Relaxed point defects in KCuHfSe3 (Pnma)

Each is one defect in a periodic cell, named by the atoms that it adds and removes. Nearby atoms may have rearranged, and its site needn't be the most stable one. Unless it was free, the lattice is the bulk crystal's, which may come from another functional.

Hf in place of one K atom (Cu12Hf13K11Se36, charge +3), relaxed in r2SCAN:
72
Lattice="0 0 -10.3023 0 -11.6593 0 -14.8867 0 0" pbc="T T T"
K -3.951 -2.904 -10.039
K -3.974 -6.812 -9.94
K -4.004 -10.698 -9.841
Se -1.287 -0.944 -9.67
Se -1.345 -8.662 -9.645
Se -1.287 -4.753 -9.623
Cu -7.234 -4.866 -9.392
Cu -7.243 -1.019 -9.372
Cu -7.429 -8.79 -9.198
Se -8.804 -10.778 -9.023
Se -8.715 -2.958 -9.039
Se -8.765 -6.794 -8.928
Hf -14.765 -10.623 -8.614
Hf -14.683 -6.659 -8.552
Hf -14.622 -2.877 -8.513
Se -13.015 -8.727 -7.785
Se -12.938 -4.796 -7.83
Se -5.407 -4.847 -7.723
Se -5.523 -1.009 -7.65
Se -12.9 -0.734 -7.708
Se -5.688 -8.846 -7.542
Hf -7.312 -10.916 -6.965
Hf -7.036 -6.649 -7.032
Hf -7.213 -2.951 -6.928
Se -1.392 -10.625 -6.486
Se -1.317 -6.718 -6.459
Se -1.271 -2.83 -6.441
Cu -14.816 -8.667 -6.127
Cu -14.684 -4.78 -6.142
Cu -14.754 -0.872 -6.121
Se -8.707 -4.93 -5.858
Hf -12.464 -10.435 -5.766
Se -10.135 -9.751 -5.771
Se -8.753 -1.156 -5.814
K -11.265 -6.755 -5.51
K -11.317 -2.912 -5.529
K -3.517 -8.725 -4.754
K -3.487 -4.869 -4.749
K -3.538 -0.928 -4.739
Se -6.258 -10.648 -4.475
Se -6.248 -6.976 -4.485
Se -6.059 -2.984 -4.416
Cu -0.185 -10.611 -4.288
Cu -0.095 -6.681 -4.282
Cu -0.003 -2.818 -4.273
Se -13.474 -8.706 -3.982
Se -13.367 -0.766 -4.003
Se -13.451 -4.792 -3.931
Hf -7.625 -4.91 -3.335
Hf -7.628 -1.034 -3.311
Hf -7.635 -8.841 -3.101
Se -9.327 -6.871 -2.605
Se -1.788 -6.74 -2.553
Se -9.307 -2.987 -2.629
Se -1.733 -2.829 -2.58
Se -9.298 -10.78 -2.533
Se -1.807 -10.64 -2.533
Hf -0.155 -8.68 -1.762
Hf -0.086 -4.797 -1.85
Hf -0.085 -0.903 -1.804
Se -6.054 -4.936 -1.287
Se -6.035 -1.026 -1.276
Se -6.122 -8.785 -1.123
Cu -7.534 -2.975 -0.96
Cu -7.545 -10.798 -0.875
Cu -7.594 -6.809 -0.869
Se -13.47 -10.611 -0.729
Se -13.458 -6.778 -0.722
Se -13.448 -2.838 -0.717
K -10.82 -4.87 -0.369
K -10.817 -1.008 -0.372
K -10.811 -8.751 -0.313

Hf in place of one Cu atom (Cu11Hf13K12Se36, charge +3), relaxed in r2SCAN:
72
Lattice="0 0 -10.3023 0 -11.6593 0 -14.8867 0 0" pbc="T T T"
K -4.12 -10.687 -9.953
K -4.143 -2.917 -9.951
K -4.12 -6.803 -9.949
Se -1.418 -4.804 -9.591
Se -1.422 -1.027 -9.591
Se -1.378 -8.747 -9.545
Cu -7.295 -4.858 -9.351
Cu -7.295 -0.974 -9.351
Cu -7.295 -8.745 -9.348
Se -8.763 -10.691 -9.025
Se -8.763 -6.798 -9.024
Se -8.762 -2.914 -9.025
Hf -14.68 -10.897 -8.803
Hf -14.683 -6.598 -8.798
Hf -14.651 -2.915 -8.462
Se -13.051 -8.745 -7.826
Se -12.981 -4.871 -7.809
Se -12.979 -0.964 -7.805
Se -5.519 -8.745 -7.66
Se -5.519 -4.86 -7.665
Se -5.518 -0.969 -7.665
Hf -7.216 -10.69 -6.951
Hf -7.216 -6.8 -6.952
Hf -7.213 -2.915 -6.954
Se -1.317 -10.778 -6.409
Se -1.323 -6.724 -6.413
Se -1.317 -2.922 -6.387
Hf -14.808 -8.75 -6.063
Cu -14.67 -4.791 -6.059
Cu -14.666 -1.061 -6.059
Se -8.769 -8.746 -5.877
Se -8.759 -4.854 -5.877
Se -8.76 -0.98 -5.877
K -11.24 -10.728 -5.464
K -11.242 -6.763 -5.467
K -11.285 -2.918 -5.514
K -3.608 -4.828 -4.785
K -3.608 -1.003 -4.784
K -3.675 -8.745 -4.705
Se -6.136 -10.696 -4.434
Se -6.136 -6.793 -4.434
Se -6.132 -2.915 -4.432
Cu -0.121 -2.917 -4.166
Cu -0.107 -10.814 -4.148
Cu -0.114 -6.685 -4.149
Se -13.588 -8.75 -3.858
Se -13.492 -4.837 -3.846
Se -13.486 -0.997 -3.845
Hf -7.68 -8.746 -3.36
Hf -7.681 -4.854 -3.356
Hf -7.681 -0.978 -3.357
Se -9.372 -10.689 -2.638
Se -9.373 -6.804 -2.638
Se -9.376 -2.917 -2.644
Se -1.888 -10.717 -2.51
Se -1.893 -6.773 -2.504
Se -1.881 -2.915 -2.499
Hf -0.181 -4.81 -1.8
Hf -0.18 -1.03 -1.802
Hf -0.364 -8.744 -1.678
Se -6.134 -8.745 -1.285
Se -6.136 -4.86 -1.284
Se -6.135 -0.971 -1.284
Cu -7.599 -10.686 -0.953
Cu -7.6 -6.8 -0.953
Cu -7.603 -2.913 -0.955
Se -13.48 -10.652 -0.769
Se -13.48 -6.841 -0.772
Se -13.532 -2.919 -0.675
K -10.747 -8.746 -0.358
K -10.796 -4.845 -0.371
K -10.797 -0.988 -0.371

Hf in place of one Cu atom (Cu11Hf13K12Se36, charge +1, atomic moments summing to 1.4 μB), relaxed in r2SCAN:
72
Lattice="0 0 -10.3023 0 -11.6593 0 -14.8867 0 0" pbc="T T T"
K -4.035 -10.707 -9.937
K -4.035 -6.784 -9.936
K -4.023 -2.917 -9.936
Se -1.389 -8.744 -9.561
Se -1.36 -4.837 -9.601
Se -1.357 -0.995 -9.603
Cu -7.291 -8.745 -9.347
Cu -7.298 -4.858 -9.348
Cu -7.298 -0.973 -9.348
Se -8.769 -10.688 -9.035
Se -8.769 -6.803 -9.035
Se -8.776 -2.916 -9.036
Hf -14.63 -10.748 -8.631
Hf -14.625 -6.742 -8.632
Hf -14.677 -2.918 -8.505
Se -12.855 -8.747 -7.889
Se -12.966 -4.851 -7.792
Se -12.966 -0.986 -7.794
Se -5.533 -8.747 -7.657
Se -5.54 -4.859 -7.66
Se -5.539 -0.975 -7.66
Hf -7.234 -10.695 -6.956
Hf -7.235 -6.806 -6.956
Hf -7.238 -2.92 -6.959
Se -1.403 -10.817 -6.418
Se -1.404 -6.68 -6.424
Se -1.326 -2.918 -6.408
Hf -14.841 -8.748 -6.222
Cu -14.68 -4.785 -6.071
Cu -14.676 -1.056 -6.073
Se -8.776 -8.749 -5.863
Se -8.776 -4.859 -5.864
Se -8.776 -0.979 -5.864
K -11.326 -10.719 -5.508
K -11.327 -6.775 -5.508
K -11.371 -2.919 -5.515
K -3.584 -8.746 -4.691
K -3.546 -4.823 -4.739
K -3.547 -1.009 -4.734
Se -6.117 -10.694 -4.443
Se -6.116 -6.794 -4.443
Se -6.124 -2.915 -4.443
Cu -0.192 -10.808 -4.186
Cu -0.195 -6.681 -4.19
Cu -0.119 -2.915 -4.175
Se -13.656 -8.748 -3.949
Se -13.521 -4.858 -3.858
Se -13.519 -0.974 -3.859
Hf -7.651 -8.743 -3.352
Hf -7.659 -4.854 -3.348
Hf -7.66 -0.973 -3.348
Se -9.349 -10.687 -2.635
Se -9.349 -6.806 -2.635
Se -9.356 -2.917 -2.636
Se -1.904 -10.705 -2.481
Se -1.905 -6.785 -2.481
Se -1.886 -2.916 -2.515
Hf -0.2 -4.838 -1.776
Hf -0.198 -0.997 -1.778
Hf -0.281 -8.743 -1.659
Se -6.105 -8.746 -1.276
Se -6.113 -4.857 -1.275
Se -6.113 -0.977 -1.276
Cu -7.58 -10.688 -0.955
Cu -7.58 -6.803 -0.955
Cu -7.589 -2.916 -0.955
Se -13.511 -10.663 -0.77
Se -13.506 -6.832 -0.778
Se -13.53 -2.916 -0.697
K -10.837 -8.747 -0.364
K -10.865 -4.861 -0.362
K -10.865 -0.973 -0.363

Hf in place of one Cu atom (Cu11Hf13K12Se36, charge +2, atomic moments summing to 0.6 μB), relaxed in r2SCAN:
72
Lattice="0 0 -10.3023 0 -11.6593 0 -14.8867 0 0" pbc="T T T"
K -4.07 -10.682 -9.955
K -4.071 -6.811 -9.951
K -4.111 -2.918 -9.952
Se -1.443 -4.792 -9.609
Se -1.446 -1.036 -9.611
Se -1.359 -8.744 -9.527
Cu -7.289 -8.744 -9.344
Cu -7.292 -4.857 -9.347
Cu -7.291 -0.972 -9.347
Se -8.764 -10.689 -9.027
Se -8.764 -6.8 -9.027
Se -8.763 -2.914 -9.027
Hf -14.663 -10.959 -8.783
Hf -14.671 -6.54 -8.782
Hf -14.662 -2.912 -8.506
Se -13.047 -8.747 -7.827
Se -12.952 -4.858 -7.79
Se -12.944 -0.98 -7.787
Se -5.523 -8.747 -7.655
Se -5.524 -4.864 -7.664
Se -5.523 -0.971 -7.663
Hf -7.223 -10.695 -6.954
Hf -7.223 -6.804 -6.954
Hf -7.219 -2.919 -6.956
Se -1.328 -10.785 -6.418
Se -1.336 -6.715 -6.42
Se -1.316 -2.918 -6.391
Hf -14.817 -8.749 -6.095
Cu -14.664 -4.78 -6.063
Cu -14.659 -1.061 -6.063
Se -8.773 -8.748 -5.87
Se -8.762 -4.857 -5.869
Se -8.762 -0.982 -5.869
K -11.283 -10.728 -5.49
K -11.286 -6.765 -5.494
K -11.321 -2.922 -5.537
K -3.576 -4.824 -4.776
K -3.576 -1.005 -4.772
K -3.642 -8.744 -4.678
Se -6.131 -10.694 -4.437
Se -6.131 -6.794 -4.437
Se -6.129 -2.914 -4.434
Cu -0.126 -10.817 -4.165
Cu -0.142 -6.681 -4.163
Cu -0.126 -2.916 -4.172
Se -13.616 -8.743 -3.873
Se -13.502 -4.845 -3.845
Se -13.493 -0.992 -3.845
Hf -7.673 -8.743 -3.353
Hf -7.672 -4.852 -3.349
Hf -7.672 -0.975 -3.349
Se -9.367 -10.688 -2.637
Se -9.367 -6.803 -2.637
Se -9.369 -2.916 -2.642
Se -1.891 -10.71 -2.51
Se -1.904 -6.779 -2.5
Se -1.89 -2.915 -2.509
Hf -0.19 -4.809 -1.789
Hf -0.186 -1.032 -1.79
Hf -0.364 -8.742 -1.635
Se -6.125 -8.745 -1.282
Se -6.127 -4.862 -1.279
Se -6.127 -0.97 -1.279
Cu -7.596 -10.687 -0.956
Cu -7.597 -6.802 -0.956
Cu -7.598 -2.915 -0.957
Se -13.48 -10.662 -0.77
Se -13.479 -6.832 -0.774
Se -13.513 -2.921 -0.693
K -10.822 -4.847 -0.357
K -10.822 -0.986 -0.357
K -10.786 -8.747 -0.345
